Relaxed crystal structures

Sr2YNbO6 (Fm-3m), relaxed in r2SCAN+rVV10:
{"group": "Fm-3m", "cell": {"a": 8.323}, "sites": [["Sr", "8c", 0.25, 0.25, 0.25], ["Y", "4b", 0.5, 0.5, 0.5], ["Nb", "4a", 0, 0, 0], ["O", "24e", 0.2372, 0, 0]]}

Sr3LaNb3O12 (R3), relaxed in r2SCAN+rVV10:
{"group": "R3", "cell": {"a": 5.658, "c": 27.119}, "sites": [["Sr", "3a", 0, 0, 0], ["Sr", "3a", 0, 0, 0.1455], ["Sr", "3a", 0, 0, 0.4259], ["La", "3a", 0, 0, 0.572], ["Nb", "3a", 0, 0, 0.287], ["Nb", "3a", 0, 0, 0.7105], ["Nb", "3a", 0, 0, 0.8614], ["O", "9b", 0.0004, 0.4374, 0.5781], ["O", "9b", 0.0004, 0.4364, 0.4068], ["O", "9b", 0.0058, 0.5661, 0.1658], ["O", "9b", 0.1168, 0.7798, 0.3238]]}

Sr2ScNbO6 (P21/c), relaxed in r2SCAN+rVV10:
{"group": "P2_1/c", "cell": {"a": 5.688, "b": 5.688, "c": 9.835, "beta": 125.28}, "sites": [["Sr", "4e", 0.254, 0.0213, 0.7499], ["Sc", "2a", 0, 0, 0], ["Nb", "2d", 0.5, 0, 0.5], ["O", "4e", 0.1953, 0.0102, 0.2565], ["O", "4e", 0.2611, 0.7164, 0.0317], ["O", "4e", 0.3169, 0.2283, 0.0324]]}

Sr2NbN3 (C2/c), relaxed in r2SCAN+rVV10:
{"group": "C2/c", "cell": {"a": 5.986, "b": 11.2, "c": 12.52, "beta": 92.68}, "sites": [["Sr", "8f", 0.2313, 0.1158, 0.4227], ["Sr", "8f", 0.2393, 0.2022, 0.8569], ["Nb", "8f", 0.2328, 0.4991, 0.3369], ["N", "4e", 0, 0.59, 0.25], ["N", "4e", 0, 0.9991, 0.25], ["N", "8f", 0.1667, 0.3376, 0.3743], ["N", "8f", 0.2104, 0.0929, 0.0396]]}
